Relaxed point defects in UNiGa5 (P4/mmm)

Each is one defect in a periodic cell, named by the atoms that it adds and removes. Nearby atoms may have rearranged, and its site needn't be the most stable one. Unless it was free, the lattice is the bulk crystal's, which may come from another functional.

One interstitial H atom (Ga10HNi2U2), relaxed in r2SCAN with the lattice free:
15
Lattice="-4.211 4.2423 0.0058 -8.4221 0 0 21.0552 0.0093 6.8403" pbc="T T T"
H -2.107 0.619 0.721
Ga -2.107 4.19 2.042
Ga -0.023 2.09 2.076
Ga 4.23 2.09 2.076
Ga 2.104 3.887 2.243
Ni 0.001 4.223 3.388
Ni 4.207 4.223 3.388
Ga 6.315 4.211 4.645
Ga 4.238 2.106 4.694
Ga 8.391 2.106 4.695
Ga 6.315 0.108 4.751
Ga 10.526 2.255 6.559
Ga 14.737 2.035 6.795
U 12.709 4.234 6.824
U 16.764 4.234 6.824
